Relaxed point defects in SrCa2Ti2O7 (Cmc21)

Each is one defect in a periodic cell, named by the atoms that it adds and removes. Nearby atoms may have rearranged, and its site needn't be the most stable one. Unless it was free, the lattice is the bulk crystal's, which may come from another functional.

Sr in place of one Ti atom (Ca16O56Sr9Ti15, charge -2), loosely relaxed in r2SCAN:
96
Lattice="0 11.0458 0 -9.7035 2.7615 -5.4715 -9.7035 -2.7615 5.4715" pbc="T T T"
O -9.697 12.676 -5.381
O -8.095 5.495 -4.444
O -7.9 10.862 -4.259
O -11.468 5.472 -4.185
O -11.502 10.975 -4.173
O -12.007 2.655 -4.034
O -7.569 8.137 -3.953
O -11.882 8.2 -4.013
O -13.621 4.527 -2.868
Sr -9.722 6.926 -2.843
O -5.804 9.903 -2.837
O -13.592 9.969 -2.843
Sr -9.705 12.293 -2.808
O -9.918 3.697 -2.733
Ti -11.711 4.121 -2.676
Sr -7.602 4.092 -2.72
O -9.712 9.442 -2.735
Ti -11.718 9.648 -2.697
Ti -7.712 9.646 -2.7
Ca -13.326 6.799 -2.582
Ca -6.026 6.941 -2.551
Ca -13.325 12.301 -2.599
Ca -6.018 12.192 -2.446
O -11.479 11.111 -1.459
O -7.915 11.157 -1.491
O -11.455 5.602 -1.444
O -8.03 5.895 -1.424
O -12.024 2.857 -1.252
O -11.881 8.377 -1.284
O -7.546 8.5 -1.18
O -7.133 2.736 -0.996
O -15.478 9.141 -0.367
O -15.552 3.955 -0.214
O -13.577 0.98 -0.142
O -9.712 1.627 -0.051
O -3.89 3.834 -0.082
O -13.566 6.576 -0.093
O -3.865 9.283 -0.135
Ti -11.716 1.391 0.024
Ti -1.983 4.138 0.029
Ti -17.441 4.163 -0.007
Sr -9.723 4.154 -0.024
O -5.816 6.652 0.002
Ti -11.672 6.903 0.047
Ti -7.746 6.923 0.041
Ti -17.302 9.617 0.013
Sr -9.704 9.708 -0.042
O -5.772 0.861 0.123
Ti -7.673 1.35 0.074
Ca -15.735 1.568 0.098
Ca -15.778 6.897 0.107
Ca -3.599 6.986 0.126
O -9.75 7.232 0.094
Ca -13.365 9.722 0.113
Ti -1.985 9.679 0.055
Ca -3.624 1.487 0.172
Ca -13.358 4.246 0.187
Ca -6.063 9.656 0.234
Ca -6.036 4.276 0.298
O -7.945 5.422 1.247
O -7.956 -0.168 1.283
O -11.5 -0.053 1.301
O -11.453 5.469 1.28
O -16.774 -0.408 1.399
O -11.886 2.691 1.426
O -11.922 8.216 1.458
O -7.605 2.577 1.559
O -7.564 8.183 1.557
O -15.162 2.138 2.292
O -5.841 4.414 2.63
O -13.538 4.596 2.639
O -13.594 -1.084 2.678
O -5.822 -1.103 2.738
Sr -9.724 1.374 2.678
O -9.738 3.891 2.681
Sr -9.701 6.92 2.706
Ti -11.702 -1.379 2.765
Ti -7.728 -1.38 2.798
Ca -13.286 1.284 2.825
Ca -6.077 1.267 2.805
Ti -7.767 4.135 2.782
Ti -11.704 4.159 2.786
Ca -6.101 6.771 2.805
O -9.747 9.426 2.755
Ca -13.291 6.85 2.885
O -7.951 0.162 3.919
O -8.002 5.618 3.93
O -11.488 0.057 4.044
O -11.427 5.593 4.03
O -11.929 2.866 4.166
O -7.634 2.962 4.235
O -11.865 8.368 4.198
O -7.591 8.418 4.271
Sr -9.757 -1.389 5.385
O -9.776 1.714 5.395
Sr -9.706 4.192 5.421

Sr in place of one Ti atom (Ca16O56Sr9Ti15, charge -1, atomic moments summing to 0.8 μB), loosely relaxed in r2SCAN:
96
Lattice="0 11.0458 0 -9.7035 2.7615 -5.4715 -9.7035 -2.7615 5.4715" pbc="T T T"
O -9.69 12.664 -5.373
O -8.066 5.484 -4.458
O -11.472 5.464 -4.18
O -7.858 10.924 -4.214
O -11.507 10.968 -4.168
O -11.975 2.662 -4.034
O -11.89 8.193 -4.008
O -7.608 8.159 -3.963
O -13.604 4.51 -2.853
Sr -9.731 6.918 -2.826
O -5.813 9.83 -2.796
O -13.594 9.976 -2.839
Sr -9.742 12.306 -2.788
O -9.873 3.723 -2.719
Ti -11.713 4.121 -2.681
Sr -7.589 4.099 -2.74
O -9.721 9.455 -2.74
Ti -11.737 9.645 -2.697
Ti -7.759 9.666 -2.685
Ca -13.328 6.8 -2.572
Ca -13.32 12.313 -2.616
Ca -6.094 7.119 -2.469
Ca -6.012 12.161 -2.486
O -7.91 11.168 -1.488
O -11.46 5.593 -1.437
O -7.981 5.904 -1.438
O -11.501 11.102 -1.444
O -11.991 2.851 -1.26
O -11.887 8.371 -1.279
O -7.593 8.509 -1.169
O -7.094 2.728 -1.031
O -15.475 9.117 -0.399
O -15.554 3.962 -0.216
O -13.587 1.014 -0.12
Ca -15.76 1.578 -0.061
O -9.702 1.628 -0.054
O -3.889 3.835 -0.109
O -13.576 6.555 -0.094
O -3.866 9.285 -0.122
Ti -11.708 1.387 0.017
Ti -1.977 4.137 0.041
Ti -17.445 4.167 -0.006
Sr -9.736 4.157 -0.027
O -5.832 6.677 0.024
Ti -11.695 6.901 0.049
Ti -17.269 9.639 0.012
Sr -9.718 9.702 -0.029
O -5.776 0.849 0.145
Ti -7.659 1.366 0.07
Ca -15.779 6.884 0.123
Ti -7.776 6.917 0.063
Ca -3.601 6.977 0.107
O -9.76 7.203 0.101
Ca -13.376 9.74 0.11
Ti -1.982 9.668 0.061
Ca -3.63 1.479 0.15
Ca -13.352 4.226 0.172
Ca -6.067 9.649 0.233
Ca -6.037 4.279 0.3
O -16.628 -0.328 1.33
O -7.954 -0.161 1.276
O -11.515 -0.047 1.313
O -7.955 5.419 1.257
O -11.502 5.466 1.307
O -11.871 2.676 1.437
O -7.604 2.6 1.543
O -11.944 8.213 1.454
O -7.58 8.185 1.548
O -15.139 2.274 2.291
O -5.845 4.414 2.624
O -13.591 4.468 2.639
O -13.597 -1.061 2.69
Sr -9.7 1.364 2.678
O -9.748 3.888 2.691
Sr -9.708 6.913 2.73
O -9.752 9.425 2.742
Ti -7.751 -1.378 2.77
O -5.83 -1.113 2.772
Ca -13.217 1.257 2.848
Ca -6.079 1.265 2.789
Ti -11.657 4.123 2.783
Ti -7.746 4.142 2.791
Ca -6.098 6.786 2.788
Ti -11.707 9.644 2.768
Ca -13.282 6.793 2.876
O -7.942 0.148 3.922
O -11.495 0.049 4.039
O -11.462 5.57 4.035
O -8 5.611 3.952
O -11.908 2.842 4.163
O -7.629 2.95 4.225
O -11.866 8.347 4.188
O -7.606 8.402 4.244
Sr -9.766 -1.393 5.382
O -9.773 1.705 5.4
Sr -9.687 4.199 5.445

Ca in place of one O atom (Ca17O55Sr8Ti16, charge +2), loosely relaxed in r2SCAN:
96
Lattice="0 11.0458 0 -9.7035 2.7615 -5.4715 -9.7035 -2.7615 5.4715" pbc="T T T"
Sr -9.704 4.167 -5.46
O -7.547 2.78 -4.118
O -11.487 5.441 -4.091
O -7.76 5.5 -4.062
O -7.77 8.243 -4.127
O -11.774 8.261 -4.078
O -11.447 10.988 -4.126
O -7.993 11.034 -4.138
O -11.621 2.689 -3.994
Ca -6.194 12.096 -3.156
O -5.842 9.791 -2.996
Ca -6.143 6.931 -2.808
O -13.573 9.983 -2.757
Sr -9.711 12.387 -2.772
Ti -7.723 4.099 -2.722
O -13.547 4.298 -2.707
Ca -13.342 6.784 -2.716
Sr -9.716 6.895 -2.749
Ti -11.713 9.634 -2.724
Ti -7.769 9.643 -2.74
Ca -13.299 12.356 -2.697
O -9.594 3.948 -2.555
Ti -11.628 4.153 -2.647
O -9.698 9.469 -2.616
O -7.169 2.76 -1.41
O -11.501 5.529 -1.353
O -11.9 8.291 -1.359
O -7.51 8.3 -1.375
O -11.521 11.054 -1.37
O -7.719 11.061 -1.4
Ca -4.862 2.69 -1.256
O -11.759 2.779 -1.344
O -7.699 5.535 -1.323
Ti -11.547 1.394 -0.072
Ca -15.818 1.479 -0.134
O -9.596 1.593 -0.139
O -15.555 3.939 -0.055
O -9.713 7.121 -0.092
O -15.577 9.361 -0.069
Ti -17.495 9.667 -0.084
O -13.55 1.245 0.004
Ti -7.614 1.427 -0.033
Ti -17.429 4.124 -0.01
Ti -2.075 4.128 0
Ca -13.307 4.199 -0.004
O -13.58 6.578 0.003
Sr -0.034 6.834 0.013
Ca -15.816 6.944 -0.05
Ti -11.72 6.934 0.002
Ti -7.774 6.969 -0.009
Ti -1.977 9.628 0.019
Sr -9.71 9.705 0.015
Ca -13.334 9.835 -0.002
Sr -9.708 4.195 0.069
Ca -3.613 7.026 0.13
Ca -6.113 9.724 0.101
O -5.701 1.083 0.167
O -5.84 6.84 0.28
O -3.873 9.499 0.263
Ca -3.462 1.138 0.431
O -4.007 3.922 0.383
Ca -6.195 4.557 0.357
O -11.651 2.816 1.312
O -7.604 2.833 1.321
O -11.484 0.079 1.388
O -7.902 0.062 1.384
O -11.476 5.584 1.405
O -7.975 5.591 1.427
O -11.829 8.316 1.368
O -7.787 8.388 1.357
Ca -13.179 1.517 2.326
O -13.733 -1.065 2.392
O -13.596 4.315 2.522
Ca -13.314 6.765 2.612
Ti -7.763 -1.341 2.721
Ca -6.114 1.296 2.742
Sr -9.685 1.384 2.73
Ti -11.701 4.157 2.739
Ca -6.118 6.877 2.745
Sr -9.746 6.963 2.73
Ti -11.778 -1.376 2.753
O -5.867 -1.141 2.772
O -9.743 3.943 2.82
Ti -7.794 4.151 2.786
O -5.88 4.448 2.805
O -9.848 9.595 2.872
O -12.051 -0.02 4.138
O -7.909 -0.021 4.134
O -11.964 2.731 4.097
O -7.649 2.735 4.085
O -11.656 5.516 4.122
O -7.977 5.509 4.122
O -11.993 8.288 4.111
O -7.638 8.277 4.062
O -9.832 1.427 5.372
O -9.739 7.143 5.39

Ca in place of one O atom (Ca17O55Sr8Ti16, charge +4), loosely relaxed in r2SCAN:
96
Lattice="0 11.0458 0 -9.7035 2.7615 -5.4715 -9.7035 -2.7615 5.4715" pbc="T T T"
O -9.697 12.718 -5.367
O -7.862 5.385 -4.19
O -8.007 11.05 -4.154
O -11.539 5.459 -4.084
O -7.888 8.18 -4.061
O -11.865 8.287 -4.149
O -11.568 11.002 -4.1
O -11.734 2.684 -4.036
O -5.836 3.952 -3.173
O -5.882 9.651 -3.062
Ca -6.161 11.907 -3.131
Ca -6.117 7.108 -2.866
O -9.494 3.833 -2.756
Sr -9.791 6.904 -2.763
Ti -11.607 4.121 -2.699
O -13.541 4.268 -2.671
Ca -13.361 6.754 -2.742
O -9.741 9.489 -2.655
Ti -11.8 9.618 -2.748
Ti -7.868 9.602 -2.723
Sr -9.794 12.325 -2.74
Ca -13.313 12.357 -2.685
Ti -7.66 4.275 -2.626
O -13.614 9.974 -2.568
O -7.745 11.081 -1.457
O -11.672 2.718 -1.407
Ca -4.995 2.69 -1.398
O -7.598 5.613 -1.426
O -11.843 8.207 -1.442
O -7.332 2.801 -1.349
O -11.436 5.434 -1.345
O -7.554 8.358 -1.293
O -11.513 10.996 -1.329
Ti -17.574 9.538 -0.17
O -13.542 1.278 -0.086
Ti -11.603 1.364 -0.085
Ti -7.676 1.362 -0.053
O -9.612 1.546 -0.055
Ca -15.77 1.559 -0.089
Ti -2.112 4.131 -0.051
Ca -13.294 4.203 -0.128
O -13.569 6.58 -0.134
Ca -15.79 6.866 -0.056
Ca -3.641 7.023 -0.082
O -9.686 7.058 -0.108
Sr -0.074 1.436 -0.04
Ti -17.476 4.122 -0.007
Sr -9.726 4.128 0.038
Sr -0.094 6.789 0.002
Ti -11.733 6.921 -0.033
O -3.877 9.467 0
Ti -1.987 9.625 0.01
Sr -9.756 9.672 0.032
Ca -13.369 9.806 -0.02
O -5.73 1.087 0.092
O -15.57 4.028 0.103
Ti -7.779 6.996 0.079
O -15.665 9.474 0.055
Ca -6.115 9.723 0.14
O -4.053 3.875 0.268
O -5.857 6.813 0.321
Ca -3.484 1.203 0.351
Ca -6.181 4.521 0.424
O -7.878 -0.03 1.32
O -11.743 2.869 1.262
O -8.018 5.498 1.342
O -11.759 8.31 1.294
O -11.594 0.086 1.405
O -7.582 2.741 1.398
O -11.562 5.581 1.414
O -7.802 8.266 1.492
Ca -13.244 1.57 2.3
O -13.718 9.678 2.479
O -5.874 -1.195 2.707
Sr -9.733 1.334 2.7
Ca -6.119 1.261 2.68
Ti -7.822 4.068 2.74
Ti -11.691 4.169 2.701
Ca -13.323 6.815 2.734
Sr -9.811 6.969 2.679
Ti -11.796 9.657 2.741
O -9.812 -1.406 2.826
Ti -7.781 -1.348 2.776
O -9.745 3.891 2.77
O -13.6 4.341 2.814
O -5.912 4.462 2.811
Ca -6.121 6.896 2.762
O -7.834 0.102 4.031
O -11.925 2.677 4.042
O -8.043 5.598 3.997
O -12.057 -0.06 4.116
O -11.486 5.498 4.139
O -11.835 8.261 4.086
O -7.677 2.822 4.18
O -7.668 8.428 4.301
O -9.852 1.398 5.354

Ca in place of one O atom (Ca17O55Sr8Ti16, charge +3, atomic moments summing to 0.4 μB), loosely relaxed in r2SCAN:
96
Lattice="0 11.0458 0 -9.7035 2.7615 -5.4715 -9.7035 -2.7615 5.4715" pbc="T T T"
O -7.535 2.787 -4.109
O -11.503 5.439 -4.086
O -7.786 8.245 -4.127
O -11.765 8.261 -4.078
O -11.46 10.985 -4.127
O -7.986 11.034 -4.14
O -11.61 2.692 -3.991
O -7.747 5.491 -4.044
Ca -6.188 12.087 -3.153
O -5.844 9.765 -2.995
Sr -9.732 6.915 -2.751
Ca -6.151 6.985 -2.835
Sr -9.722 12.365 -2.781
Ti -7.782 4.112 -2.712
O -13.554 4.294 -2.711
Ca -13.344 6.791 -2.725
Ti -11.72 9.629 -2.721
Ti -7.782 9.651 -2.745
O -13.576 9.973 -2.749
Ca -13.302 12.348 -2.708
O -9.582 3.939 -2.566
Ti -11.662 4.152 -2.645
O -9.702 9.485 -2.613
O -7.113 2.796 -1.414
O -11.888 8.282 -1.36
O -7.519 8.303 -1.376
O -11.533 11.053 -1.365
O -7.711 11.076 -1.408
O -11.763 2.776 -1.347
O -11.5 5.517 -1.35
O -7.635 5.519 -1.343
Ca -4.842 2.676 -1.24
Ca -15.828 1.481 -0.151
O -9.582 1.604 -0.167
Ti -11.558 1.391 -0.076
Ca -15.816 6.948 -0.06
O -9.695 7.09 -0.103
O -15.578 9.366 -0.068
Ti -17.49 9.673 -0.08
O -13.552 1.263 0.032
Ti -7.633 1.43 -0.037
Sr -0.012 1.408 -0.003
O -15.562 3.944 -0.03
Ti -17.431 4.132 -0.018
Ti -2.07 4.124 0.002
Ca -13.312 4.185 0.007
O -13.577 6.573 0.002
Sr -0.036 6.833 0.013
Ti -11.731 6.927 0
Ti -7.765 6.98 -0.004
Ti -1.972 9.619 0.021
Sr -9.716 9.696 0.015
Ca -13.337 9.836 -0.003
Sr -9.719 4.199 0.091
Ca -3.617 7.015 0.128
Ca -6.111 9.738 0.092
O -5.703 1.1 0.162
O -5.845 6.84 0.294
O -3.869 9.525 0.269
Ca -3.464 1.097 0.423
O -4.01 3.96 0.361
Ca -6.201 4.547 0.382
O -11.636 2.811 1.315
O -7.621 2.839 1.32
O -7.788 8.392 1.346
O -11.476 0.091 1.385
O -7.895 0.074 1.372
O -11.488 5.581 1.413
O -7.976 5.591 1.43
O -11.824 8.316 1.361
Ca -13.145 1.504 2.345
O -13.731 -1.038 2.387
O -13.602 4.274 2.531
Ca -13.311 6.759 2.619
Ti -7.759 -1.34 2.717
Ca -6.122 1.309 2.722
Sr -9.678 1.384 2.734
Ti -11.7 4.154 2.741
Sr -9.744 6.962 2.732
Ti -11.772 -1.383 2.752
O -5.872 -1.139 2.774
O -9.747 3.949 2.83
Ti -7.805 4.158 2.791
O -5.886 4.432 2.806
Ca -6.119 6.871 2.752
O -9.848 -1.442 2.865
O -12.047 -0.024 4.141
O -7.901 -0.023 4.134
O -11.94 2.72 4.095
O -7.654 2.726 4.087
O -11.672 5.511 4.125
O -7.971 5.512 4.127
O -11.985 8.286 4.102
O -7.642 8.281 4.057
O -9.821 1.409 5.385
O -9.736 7.138 5.392

Ca in place of one Ti atom (Ca17O56Sr8Ti15, charge -2), loosely relaxed in r2SCAN:
96
Lattice="0 11.0458 0 -9.7035 2.7615 -5.4715 -9.7035 -2.7615 5.4715" pbc="T T T"
O -9.713 12.669 -5.426
O -8.035 5.499 -4.365
O -11.469 5.47 -4.183
O -7.913 10.881 -4.247
O -11.492 10.974 -4.181
O -7.309 2.435 -4.036
O -11.974 2.659 -4.029
O -11.872 8.2 -4.018
O -7.546 8.154 -3.971
O -5.55 4.715 -3.025
O -13.622 4.511 -2.856
Sr -9.7 6.906 -2.808
O -13.583 9.973 -2.839
O -5.807 9.957 -2.835
Sr -9.686 12.342 -2.804
O -9.884 3.763 -2.726
Ti -11.7 4.12 -2.684
Ca -7.666 4.12 -2.722
O -9.704 9.43 -2.737
Ti -11.696 9.654 -2.697
Ti -7.697 9.652 -2.705
Ca -13.323 6.799 -2.612
Ca -6.047 6.841 -2.594
Ca -13.322 12.308 -2.597
Ca -6.058 12.276 -2.504
O -11.472 11.112 -1.459
O -7.917 11.14 -1.479
O -11.475 5.598 -1.442
O -7.984 5.804 -1.404
O -11.99 2.851 -1.262
O -11.875 8.377 -1.286
O -7.536 8.462 -1.212
O -7.332 2.782 -1.07
O -15.494 9.218 -0.269
O -15.534 3.897 -0.159
O -13.582 0.99 -0.129
O -3.887 3.828 -0.069
O -13.574 6.593 -0.091
O -3.876 9.301 -0.129
O -5.791 0.939 0.042
Ti -11.709 1.389 0.028
O -9.724 1.617 -0.026
Ti -17.428 4.148 0.009
Sr -9.693 4.148 -0.044
Ti -1.981 4.141 0.033
O -5.812 6.644 -0.001
Ti -11.67 6.904 0.04
Ti -7.731 6.915 0.027
Ti -17.341 9.639 0.017
Sr -9.695 9.706 -0.038
Ti -1.986 9.675 0.047
Ti -7.683 1.37 0.058
Ca -13.333 4.262 0.143
Ca -15.784 6.935 0.117
Ca -3.599 6.992 0.126
O -9.739 7.216 0.053
Ca -13.338 9.724 0.115
Ca -15.752 1.523 0.181
Ca -3.62 1.485 0.164
Ca -6.063 4.27 0.204
Ca -6.076 9.697 0.185
O -11.5 -0.062 1.3
O -7.951 -0.144 1.288
O -7.946 5.435 1.264
O -11.454 5.462 1.274
O -11.895 2.683 1.43
O -7.581 2.597 1.537
O -11.9 8.203 1.462
O -7.563 8.189 1.533
O -5.833 4.439 2.611
O -13.558 4.556 2.622
O -13.592 -1.093 2.669
O -5.817 -1.085 2.681
Sr -9.708 1.365 2.684
O -9.73 3.884 2.698
Sr -9.696 6.905 2.699
Ti -11.692 -1.387 2.771
Ti -7.709 -1.381 2.782
Ca -13.273 1.269 2.841
Ca -6.085 1.278 2.831
Ti -7.742 4.136 2.775
Ti -11.701 4.152 2.775
Ca -6.096 6.788 2.815
O -9.736 9.421 2.758
Ca -13.305 6.838 2.876
O -11.484 0.054 4.045
O -7.941 0.137 3.953
O -11.451 5.59 4.022
O -7.978 5.603 3.953
O -11.917 2.861 4.169
O -7.578 2.93 4.221
O -11.874 8.37 4.2
O -7.56 8.407 4.247
Sr -9.718 -1.38 5.405
O -9.754 1.69 5.411
Sr -9.702 4.178 5.417

Ti in place of one O atom (Ca16O55Sr8Ti17, charge +4), loosely relaxed in r2SCAN:
96
Lattice="0 11.0458 0 -9.7035 2.7615 -5.4715 -9.7035 -2.7615 5.4715" pbc="T T T"
Sr -9.68 4.124 -5.419
O -9.782 7.097 -5.368
O -7.924 10.936 -4.169
O -11.674 2.726 -4.063
O -11.54 5.503 -4.078
O -7.734 5.451 -4.065
O -7.601 8.196 -4.104
O -11.589 10.996 -4.12
O -7.547 2.675 -3.992
Ca -6.179 11.912 -3.064
O -13.569 4.303 -2.814
O -9.786 9.408 -2.819
Ti -11.812 9.606 -2.767
Ti -7.865 9.589 -2.765
Sr -9.751 12.35 -2.783
Ca -13.316 12.364 -2.772
Ti -11.682 4.135 -2.653
Sr -9.728 6.863 -2.657
O -5.852 9.704 -2.702
O -9.618 3.884 -2.606
Ti -7.76 4.122 -2.65
Ca -13.32 6.724 -2.627
Ca -6.132 6.854 -2.569
O -13.63 10.024 -2.575
O -5.738 4.323 -2.408
O -7.903 11.05 -1.453
O -11.845 2.739 -1.379
Ti -5.234 2.764 -1.404
O -11.853 8.259 -1.376
O -7.766 8.267 -1.373
O -11.505 11.036 -1.353
O -11.518 5.491 -1.325
O -7.898 5.468 -1.259
O -5.738 1.205 -0.399
O -4.141 3.576 -0.166
O -15.541 3.853 -0.17
Ca -6.145 9.743 -0.184
Ti -11.674 1.38 -0.06
O -9.597 1.638 -0.112
O -13.618 6.547 -0.087
Ca -3.606 7.069 -0.06
Ca -13.328 9.834 -0.068
Ca -15.805 1.437 -0.036
Ti -7.742 1.439 -0.019
Ti -17.361 4.102 0.034
Ti -1.898 4.123 0.009
O -5.857 6.838 -0.047
Ca -15.837 6.943 -0.028
Sr -0.027 6.917 -0.009
O -15.546 9.36 0.01
Ti -17.46 9.688 0.01
Sr -9.723 9.71 -0.026
Ti -1.979 9.661 0.02
O -13.557 1.213 0.106
Ca -13.311 4.204 0.054
Sr -9.747 4.223 0.092
Ti -11.787 6.963 0.063
Ti -7.83 7.004 0.072
O -9.771 7.149 0.098
O -3.892 9.537 0.083
Ca -3.465 1.256 0.222
Ca -6.157 4.635 0.382
O -7.529 2.848 1.245
O -7.688 0.063 1.341
O -11.67 2.826 1.307
O -2.424 5.468 1.346
O -11.517 0.055 1.394
O -11.563 5.594 1.437
O -12.086 8.364 1.383
O -7.571 8.383 1.372
O -7.905 5.638 1.461
Ca -13.164 1.533 2.507
Sr -9.686 1.4 2.738
Ti -11.668 4.151 2.735
O -13.583 4.259 2.67
O -5.832 4.436 2.749
O -9.771 9.472 2.657
Ti -11.588 -1.358 2.754
Ti -7.641 -1.334 2.751
O -13.847 -0.805 2.84
Ca -6.104 1.326 2.833
O -9.695 3.969 2.751
Ti -7.755 4.155 2.809
Ca -13.308 6.738 2.772
Sr -9.718 6.904 2.791
Ca -6.134 6.854 2.848
O -5.831 -1.087 2.986
O -11.52 -0.023 4.137
O -8.036 -0.001 4.116
O -11.839 2.725 4.111
O -7.64 2.732 4.09
O -11.585 5.511 4.122
O -7.893 5.509 4.123
O -11.86 8.294 4.087
O -7.646 8.288 4.123
O -9.707 7.065 5.466

Ti in place of one O atom (Ca16O55Sr8Ti17, charge +6), relaxed in r2SCAN:
96
Lattice="0 11.0458 0 -9.7035 2.7615 -5.4715 -9.7035 -2.7615 5.4715" pbc="T T T"
Sr -9.708 4.122 -5.407
O -9.638 12.537 -5.432
O -9.798 7.054 -5.291
O -11.617 2.71 -4.053
O -7.893 10.926 -4.12
O -11.602 10.984 -4.106
O -7.713 5.427 -4.017
O -11.605 5.493 -4.045
O -7.656 8.171 -4.042
O -7.489 2.65 -3.856
Ca -6.072 11.843 -3.035
O -9.804 9.421 -2.82
Ti -7.918 9.548 -2.786
Ti -11.845 9.593 -2.76
Sr -9.77 12.372 -2.783
O -13.532 4.167 -2.708
Ca -13.389 6.644 -2.693
Sr -9.778 6.86 -2.657
O -5.86 9.635 -2.69
Ca -13.292 12.407 -2.712
O -9.58 3.948 -2.617
Ti -11.653 4.128 -2.649
Ti -7.736 4.175 -2.636
Ca -6.127 6.933 -2.567
O -13.643 10.021 -2.524
O -5.716 4.344 -2.311
O -11.69 2.73 -1.352
O -11.836 8.263 -1.354
O -7.946 11.062 -1.413
Ti -5.292 2.767 -1.257
O -11.518 5.486 -1.315
O -7.874 5.64 -1.278
O -7.822 8.351 -1.302
O -11.496 11.051 -1.335
O -7.335 2.996 -0.879
O -5.724 1.106 -0.355
O -13.661 6.525 -0.199
Ca -6.07 9.604 -0.153
Ti -7.759 1.261 -0.116
O -4.153 3.547 -0.101
O -15.566 3.905 -0.1
Ca -3.572 7.089 -0.086
Ca -13.334 9.852 -0.078
Ti -11.672 1.379 -0.026
Ca -15.806 1.485 -0.03
Ti -17.41 4.118 0.024
Ti -1.914 4.114 0.027
Ca -13.304 4.157 0.002
Sr -9.749 4.222 0.039
Sr -0.034 6.896 0.013
O -3.824 9.545 0.008
Ti -1.922 9.634 0.037
Sr -9.818 9.657 -0.012
O -13.56 1.283 0.055
O -9.572 1.616 0.093
Ca -15.844 6.884 0.115
Ti -11.869 6.943 0.053
Ti -7.918 7.043 0.057
O -5.845 7.04 0.057
O -15.518 9.363 0.124
Ti -17.393 9.738 0.081
Ca -3.453 1.179 0.215
O -9.795 7.121 0.158
Ca -6.115 4.828 0.263
O -11.704 2.83 1.336
O -11.614 0.037 1.417
O -2.474 5.46 1.364
O -11.626 5.586 1.44
O -12.15 8.348 1.403
O -7.688 8.475 1.397
O -7.669 0.301 1.511
O -7.821 5.655 1.498
O -6.029 3.76 2.345
Ca -13.195 1.518 2.545
O -9.601 3.926 2.628
Ti -11.682 4.146 2.721
Ca -6.153 7.144 2.738
O -9.792 9.543 2.657
Ti -11.628 -1.358 2.775
Ti -7.692 -1.266 2.762
Sr -9.753 1.369 2.784
O -13.557 4.27 2.811
Sr -9.732 6.955 2.8
Ca -6.048 1.365 2.936
Ti -7.765 4.263 2.882
Ca -13.277 6.732 2.875
O -5.858 -1.18 2.954
O -13.867 -0.792 3.009
O -11.774 2.71 4.125
O -7.728 2.728 4.141
O -11.472 5.492 4.128
O -11.774 8.276 4.097
O -11.54 -0.034 4.174
O -8.033 -0.018 4.195
O -7.701 5.515 4.16
O -7.657 8.316 4.193

Ti in place of one O atom (Ca16O55Sr8Ti17, charge +5, atomic moments summing to 0.6 μB), loosely relaxed in r2SCAN:
96
Lattice="0 11.0458 0 -9.7035 2.7615 -5.4715 -9.7035 -2.7615 5.4715" pbc="T T T"
O -9.691 12.577 -5.465
Sr -9.709 4.126 -5.439
O -9.779 7.096 -5.372
O -7.904 10.932 -4.16
O -11.647 2.729 -4.066
O -7.752 5.448 -4.059
O -11.545 5.504 -4.07
O -7.612 8.204 -4.117
O -11.597 11.003 -4.118
O -7.518 2.651 -3.925
Ca -6.114 11.873 -3.058
O -13.568 4.294 -2.822
O -9.785 9.43 -2.826
Ti -11.823 9.611 -2.771
Ti -7.88 9.583 -2.763
Sr -9.76 12.343 -2.784
Ca -13.322 12.37 -2.8
Ti -11.683 4.132 -2.654
Ti -7.777 4.181 -2.716
Sr -9.757 6.882 -2.663
O -5.848 9.663 -2.668
O -9.605 3.887 -2.608
Ca -13.32 6.725 -2.629
Ca -6.132 6.918 -2.577
O -13.632 10.023 -2.57
O -5.761 4.301 -2.328
O -11.839 2.726 -1.389
Ti -5.175 2.78 -1.373
O -11.84 8.256 -1.38
O -7.798 8.262 -1.376
O -7.891 11.054 -1.439
O -11.524 5.48 -1.325
O -7.894 5.467 -1.255
O -11.512 11.038 -1.346
O -5.775 1.249 -0.435
O -15.556 3.855 -0.154
Ca -6.133 9.664 -0.184
Ti -11.682 1.381 -0.06
Ca -15.8 1.452 -0.066
O -9.596 1.629 -0.119
O -4.102 3.569 -0.138
O -13.625 6.542 -0.086
Ca -15.838 6.947 -0.071
O -5.856 6.889 -0.058
Ca -3.599 7.073 -0.066
Ca -13.329 9.842 -0.08
Ti -7.766 1.364 0.032
Ti -17.378 4.137 -0.006
Ti -1.9 4.12 0.012
Sr -0.035 6.915 -0.012
O -15.54 9.359 0.024
Ti -17.455 9.666 0.025
Sr -9.747 9.686 -0.028
Ti -1.979 9.664 0.019
O -13.563 1.229 0.112
Ca -13.31 4.193 0.055
Sr -9.742 4.22 0.085
Ti -11.802 6.957 0.06
Ti -7.85 6.992 0.061
O -9.774 7.131 0.099
O -3.888 9.567 0.097
Ca -3.467 1.216 0.24
Ca -6.128 4.681 0.367
O -7.509 2.875 1.183
O -11.65 2.831 1.304
O -2.427 5.476 1.344
O -11.513 0.059 1.401
O -7.719 0.092 1.367
O -11.57 5.599 1.441
O -12.091 8.37 1.375
O -7.596 8.393 1.369
O -7.888 5.654 1.467
Ca -13.173 1.574 2.482
Ti -11.587 -1.354 2.749
O -9.687 3.981 2.745
Ti -11.665 4.15 2.726
O -13.581 4.232 2.673
O -5.832 4.429 2.744
O -9.765 9.47 2.656
Ti -7.661 -1.371 2.778
Ca -6.099 1.311 2.849
Sr -9.712 1.402 2.764
Ti -7.754 4.169 2.772
Ca -13.295 6.729 2.774
Sr -9.729 6.897 2.789
O -13.803 -0.789 2.874
Ca -6.13 6.85 2.851
O -5.847 -1.093 2.965
O -11.511 -0.03 4.145
O -8.04 -0.012 4.125
O -11.827 2.722 4.102
O -7.64 2.721 4.058
O -11.59 5.508 4.124
O -7.888 5.503 4.124
O -11.846 8.292 4.084
O -7.645 8.289 4.142
